Relaxed crystal structures

BaLaNb2O6 (Cmmm), relaxed in r2SCAN:
{"group": "Cmmm", "cell": {"a": 8.151, "b": 8.199, "c": 4.065}, "sites": [["Ba", "2a", 0, 0, 0], ["La", "2b", 0.5, 0, 0], ["Nb", "4f", 0.25, 0.25, 0.5], ["O", "4e", 0.25, 0.25, 0], ["O", "4h", 0.2731, 0, 0.5], ["O", "4j", 0, 0.2447, 0.5]]}
